Relaxed structures: Ba9Ge4O

One point defect at a time was put into Ba9Ge4O: Ge vacancy; Ba vacancy (14-fold site); Ge interstitial. The perfect cell has 28 atoms. Its lattice was held, and the atoms relaxed.

Ba9Ge4O (C2/m), relaxed in r2SCAN:
{"group": "C2/m", "cell": {"a": 19.076, "b": 5.592, "c": 13.489, "beta": 135.0}, "sites": [["Ba", "2a", 0, 0, 0], ["Ba", "4i", 0.107, 0.5, 0.9358], ["Ba", "4i", 0.1203, 0, 0.7659], ["Ba", "4i", 0.1457, 0.5, 0.5253], ["Ba", "4i", 0.1711, 0.5, 0.2781], ["Ge", "4i", 0.0993, 0, 0.3435], ["Ge", "4i", 0.2442, 0, 0.1448], ["O", "2b", 0, 0.5, 0]]}

Ba9Ge4O (started in C2/m), relaxed in PBEsol (doubtful: it relaxed to a cell whose proportions differ from the given one's by over 8%):
{"group": "P-1", "cell": {"a": 5.527, "b": 9.733, "c": 9.733, "alpha": 85.38, "beta": 73.51, "gamma": 73.51}, "sites": [["Ba", "1a", 0, 0, 0], ["Ba", "2i", 0.1192, 0.237, 0.5248], ["Ba", "2i", 0.3272, 0.2801, 0.0655], ["Ba", "2i", 0.3563, 0.5247, 0.7627], ["Ba", "2i", 0.3928, 0.9345, 0.2799], ["Ge", "2i", 0.101, 0.6559, 0.142], ["Ge", "2i", 0.243, 0.8579, 0.6559], ["O", "1d", 0.5, 0, 0]]}

Ba9Ge4O (started in C2/m), relaxed in r2SCAN+D3(BJ)-ATM:
{"group": "I4/m", "cell": {"a": 13.391, "c": 5.572}, "sites": [["Ba", "2a", 0, 0, 0], ["Ba", "8h", 0.1067, 0.8277, 0.5], ["Ba", "8h", 0.1203, 0.6449, 0], ["Ge", "8h", 0.0994, 0.2443, 0], ["O", "2b", 0, 0, 0.5]]}

A neutral Ge vacancy in Ba9Ge4O (C2/m), 28-atom cell, relaxed in r2SCAN:
27
Lattice="-6.7444 6.7444 2.796 6.7444 6.7444 2.796 0 0 -11.1839" pbc="T T T"
Ba 2.027 5.097 -8.362
Ge -3.519 5.31 -8.425
Ba -1.428 2.34 -8.287
Ge 1.32 3.221 -5.596
Ba -1.537 4.911 -5.627
O 6.714 6.751 -5.599
Ba -4.483 8.188 -5.647
Ba 1.468 8.704 -5.567
Ge -1.432 10.267 -5.577
Ba 0.02 13.423 -5.591
Ba 4.466 5.256 -5.464
Ba -1.387 2.329 -2.913
Ba 1.876 5.175 -2.822
Ba -6.704 6.727 -2.799
Ge 3.463 8.077 -2.811
Ba -2.065 8.349 -2.838
Ba 1.501 11.136 -2.784
Ge -3.418 5.287 -2.749
Ba 4.426 5.203 -0.126
Ge 1.325 3.269 0.008
Ba -4.426 8.218 0.048
Ba 1.569 8.708 -0.006
Ge -1.373 10.145 -0.02
Ba -1.377 5.169 0.053
Ba -1.932 8.273 2.839
Ba 1.448 11.234 2.787
O -0.01 13.46 2.795

A neutral Ge vacancy in Ba9Ge4O (C2/m), 28-atom cell, relaxed in PBEsol (doubtful: it relaxed to a cell whose proportions differ from the given one's by over 8%):
27
Lattice="-6.5993 6.5993 2.7633 6.5993 6.5993 2.7633 0 0 -11.0534" pbc="T T T"
Ba 1.994 5 -8.268
Ge -3.444 5.177 -8.338
Ba -1.391 2.308 -8.225
Ba -1.53 4.765 -5.551
Ge 1.321 3.157 -5.532
O 6.566 6.604 -5.547
Ba -4.355 8.016 -5.545
Ba 1.425 8.468 -5.485
Ge -1.413 10.05 -5.517
Ba 0.014 13.139 -5.52
Ba 4.338 5.126 -5.385
Ba -1.349 2.29 -2.862
Ba 1.821 5.085 -2.78
Ba -6.577 6.586 -2.77
Ge 3.429 7.941 -2.785
Ba -1.976 8.145 -2.806
Ba 1.456 10.887 -2.76
Ge -3.371 5.152 -2.717
Ba 4.303 5.093 -0.127
Ge 1.326 3.182 0.017
Ba -1.314 5.12 0.035
Ba -4.31 8.043 0.026
Ba 1.55 8.522 -0.03
Ge -1.355 9.933 -0.006
Ba -1.939 8.114 2.813
Ba 1.402 10.971 2.757
O -0.014 13.172 2.772

A neutral Ge vacancy in Ba9Ge4O (C2/m), 28-atom cell, relaxed in r2SCAN+D3(BJ)-ATM:
27
Lattice="-6.6957 6.6957 2.786 6.6957 6.6957 2.786 0 0 -11.144" pbc="T T T"
Ge -3.5 5.269 -8.397
Ba -1.417 2.341 -8.267
Ba 2.015 5.068 -8.335
Ge 1.312 3.204 -5.575
Ba -1.526 4.891 -5.614
O 6.658 6.704 -5.579
Ba -4.439 8.122 -5.624
Ba 1.472 8.628 -5.567
Ge -1.416 10.184 -5.556
Ba 0.008 13.33 -5.572
Ba 4.412 5.226 -5.437
Ba -1.38 2.331 -2.899
Ba 1.848 5.128 -2.806
Ba -6.658 6.679 -2.79
Ge 3.426 8.013 -2.801
Ba -2.036 8.29 -2.828
Ba 1.478 11.029 -2.776
Ge -3.39 5.253 -2.739
Ba 4.386 5.169 -0.13
Ge 1.312 3.249 0.011
Ba -4.386 8.145 0.045
Ba 1.581 8.637 0.016
Ge -1.352 10.067 -0.023
Ba -1.358 5.164 0.061
Ba -1.918 8.214 2.827
Ba 1.438 11.127 2.777
O -0.013 13.36 2.784

A neutral Ba vacancy (14-fold site) in Ba9Ge4O (C2/m), 28-atom cell, relaxed in r2SCAN:
{"group": "P-1", "cell": {"a": 9.939, "b": 9.939, "c": 11.184, "alpha": 73.66, "beta": 73.66, "gamma": 85.46}, "sites": [["Ba", "1b", 0, 0, 0.5], ["Ba", "2i", 0.0677, 0.7487, 0.2564], ["Ba", "2i", 0.0684, 0.7454, 0.8426], ["Ba", "2i", 0.1906, 0.5447, 0.573], ["Ba", "2i", 0.266, 0.0728, 0.7216], ["Ba", "2i", 0.268, 0.4771, 0.0668], ["Ba", "2i", 0.2886, 0.0569, 0.1238], ["Ba", "2i", 0.4615, 0.1996, 0.3486], ["Ba", "2i", 0.4793, 0.6588, 0.237], ["Ge", "2i", 0.1505, 0.3547, 0.3841], ["Ge", "2i", 0.1726, 0.3428, 0.8688], ["Ge", "2i", 0.3501, 0.8575, 0.4368], ["Ge", "2i", 0.3691, 0.8026, 0.9613], ["O", "2i", 0.0012, 0.9971, 0.7498]]}

A neutral Ba vacancy (14-fold site) in Ba9Ge4O (C2/m), 28-atom cell, relaxed in PBEsol (doubtful: it relaxed to a cell whose proportions differ from the given one's by over 8%):
{"group": "P-1", "cell": {"a": 9.733, "b": 9.733, "c": 11.053, "alpha": 73.51, "beta": 73.51, "gamma": 85.38}, "sites": [["Ba", "1b", 0, 0, 0.5], ["Ba", "2i", 0.0662, 0.7429, 0.2591], ["Ba", "2i", 0.0706, 0.7388, 0.8384], ["Ba", "2i", 0.2014, 0.5434, 0.5684], ["Ba", "2i", 0.2677, 0.0699, 0.7133], ["Ba", "2i", 0.2685, 0.4795, 0.0675], ["Ba", "2i", 0.2825, 0.0583, 0.1256], ["Ba", "2i", 0.4625, 0.2096, 0.343], ["Ba", "2i", 0.4826, 0.6731, 0.2313], ["Ge", "2i", 0.1432, 0.3546, 0.3854], ["Ge", "2i", 0.1699, 0.348, 0.8686], ["Ge", "2i", 0.3496, 0.864, 0.442], ["Ge", "2i", 0.3691, 0.8082, 0.9591], ["O", "2i", 0.0008, 0.9965, 0.7483]]}

A neutral Ba vacancy (14-fold site) in Ba9Ge4O (C2/m), 28-atom cell, relaxed in r2SCAN+D3(BJ)-ATM:
{"group": "P-1", "cell": {"a": 9.87, "b": 9.87, "c": 11.144, "alpha": 73.61, "beta": 73.61, "gamma": 85.43}, "sites": [["Ba", "1b", 0, 0, 0.5], ["Ba", "2i", 0.0686, 0.7463, 0.2573], ["Ba", "2i", 0.0703, 0.7425, 0.8416], ["Ba", "2i", 0.1927, 0.5435, 0.5727], ["Ba", "2i", 0.2658, 0.0728, 0.7226], ["Ba", "2i", 0.2699, 0.4747, 0.0673], ["Ba", "2i", 0.2874, 0.0567, 0.1231], ["Ba", "2i", 0.461, 0.1992, 0.3489], ["Ba", "2i", 0.4789, 0.6555, 0.2379], ["Ge", "2i", 0.1491, 0.3543, 0.3849], ["Ge", "2i", 0.1714, 0.3435, 0.8693], ["Ge", "2i", 0.3509, 0.8565, 0.4367], ["Ge", "2i", 0.3706, 0.8011, 0.9612], ["O", "2i", 0.0008, 0.9968, 0.7501]]}

A neutral Ge interstitial in Ba9Ge4O (C2/m), 28-atom cell, relaxed in r2SCAN:
29
Lattice="-6.7444 6.7444 2.796 6.7444 6.7444 2.796 0 0 -11.1839" pbc="T T T"
Ge -0.945 5.935 -8.394
O 0.073 0.099 -8.33
Ba -1.433 2.406 -8.323
Ba 2.091 5.064 -8.319
Ge -3.407 5.634 -8.348
Ba -6.655 6.788 -8.322
Ba 1.311 8.189 -5.733
Ge 1.48 3.319 -5.489
Ba -1.531 4.783 -5.48
Ba 4.536 5.455 -5.534
Ba -4.375 8.087 -5.533
Ge -1.202 10.347 -5.492
O 0.057 0.066 -2.761
Ba -1.516 2.403 -2.797
Ge -3.366 5.596 -2.771
Ba -6.645 6.821 -2.763
Ge 3.429 8.136 -2.771
Ba 2.124 5.096 -2.749
Ba -1.935 8.547 -2.737
Ba 1.489 11.019 -2.647
Ba -1.586 4.692 -0.057
Ge 1.444 3.353 0.008
Ge -1.213 10.37 0.03
Ba 4.533 5.537 0.067
Ba -4.391 8.143 0.069
Ba 1.183 8.05 0.281
Ba 1.506 11.163 2.735
Ge 3.526 8.174 2.828
Ba -2.073 8.827 2.87

A neutral Ge interstitial in Ba9Ge4O (C2/m), 28-atom cell, relaxed in PBEsol (doubtful: it relaxed to a cell whose proportions differ from the given one's by over 8%):
29
Lattice="-6.5993 6.5993 2.7633 6.5993 6.5993 2.7633 0 0 -11.0534" pbc="T T T"
Ge -0.863 5.801 -8.278
Ba -1.386 2.363 -8.223
Ba 2.109 4.958 -8.228
Ge -3.341 5.516 -8.245
Ba -6.53 6.637 -8.231
Ba 1.269 7.972 -5.683
O -6.513 6.67 -5.474
Ba -4.247 7.916 -5.496
Ge 1.468 3.241 -5.446
Ba -1.516 4.653 -5.418
Ba 4.4 5.323 -5.431
Ge -1.199 10.121 -5.419
O 0.056 0.068 -2.724
Ba -1.465 2.367 -2.75
Ba 1.994 5.019 -2.721
Ge -3.325 5.435 -2.737
Ba -6.481 6.667 -2.731
Ge 3.392 7.959 -2.728
Ba -1.859 8.318 -2.711
Ba 1.44 10.786 -2.662
Ge 1.408 3.291 0.02
Ba -1.566 4.611 -0.042
Ba 4.381 5.42 -0.006
Ge -1.24 10.154 0.022
Ba -4.265 7.997 0.084
Ba 1.167 7.918 0.289
Ge 3.463 8.028 2.799
Ba -2.012 8.641 2.839
Ba 1.461 10.932 2.76

A neutral Ge interstitial in Ba9Ge4O (C2/m), 28-atom cell, relaxed in r2SCAN+D3(BJ)-ATM:
29
Lattice="-6.6957 6.6957 2.786 6.6957 6.6957 2.786 0 0 -11.144" pbc="T T T"
Ge -0.918 5.907 -8.36
O 0.078 0.092 -8.301
Ba -1.419 2.384 -8.293
Ba 2.102 5.028 -8.292
Ge -3.375 5.592 -8.317
Ba -6.61 6.734 -8.294
Ba 1.284 8.09 -5.721
Ge 1.471 3.303 -5.473
Ba -1.531 4.746 -5.464
Ba 4.484 5.408 -5.5
Ba -4.325 8.035 -5.518
Ge -1.194 10.268 -5.471
Ba -1.495 2.401 -2.783
Ge -3.342 5.553 -2.758
Ba -6.585 6.771 -2.753
Ge 3.404 8.075 -2.761
O 0.057 0.07 -2.75
Ba 2.084 5.066 -2.74
Ba -1.901 8.475 -2.729
Ba 1.47 10.936 -2.646
Ba -1.584 4.669 -0.05
Ge 1.427 3.335 0.012
Ba 4.48 5.511 0.042
Ge -1.216 10.293 0.029
Ba -4.336 8.088 0.07
Ba 1.168 7.983 0.283
Ba 1.487 11.071 2.737
Ge 3.5 8.122 2.822
Ba -2.058 8.776 2.862
